Relaxed structures from a DFT study of gaseous MoO(OEt); name: ethoxooxomolybdenum

They can include metastable forms and fragments. An ion may have rearranged or come apart. Learned potentials proposed many of the starting structures.

The neutral form of MoO(OEt) (2 C, 5 H, 1 Mo and 2 O atoms, quartet), relaxed in ωB97X-D3(BJ):
10
pbc="F F F"
Mo -0.566 -1.832 1.585
O 0.437 -1.673 2.917
C 0.649 0.817 -0.318
C -0.592 0.121 -0.847
O -0.955 -0.98 -0.041
H 0.914 1.666 -0.954
H 1.497 0.126 -0.297
H 0.481 1.187 0.697
H -1.439 0.814 -0.878
H -0.424 -0.247 -1.865

The cation of MoO(OEt) (2 C, 5 H, 1 Mo and 2 O atoms, charge +1, triplet), relaxed in ωB97X-D3(BJ):
10
pbc="F F F"
Mo -1.912 1.291 -0.939
O -1.748 2.595 0.026
C 0.8 -0.089 0.693
C 0.196 -0.921 -0.414
O -0.934 -0.236 -1.012
H 1.647 -0.622 1.129
H 0.075 0.093 1.491
H 1.17 0.868 0.312
H -0.192 -1.876 -0.056
H 0.897 -1.104 -1.23

The anion of MoO(OEt) (2 C, 5 H, 1 Mo and 2 O atoms, charge -1, triplet), relaxed in ωB97X-D3(BJ):
10
pbc="F F F"
Mo -0.518 -1.876 1.584
O 0.473 -1.757 2.965
C 0.607 0.87 -0.303
C -0.576 0.088 -0.864
O -0.915 -1.005 -0.079
H 0.852 1.725 -0.944
H 1.482 0.219 -0.225
H 0.374 1.231 0.702
H -1.445 0.76 -0.953
H -0.334 -0.256 -1.883
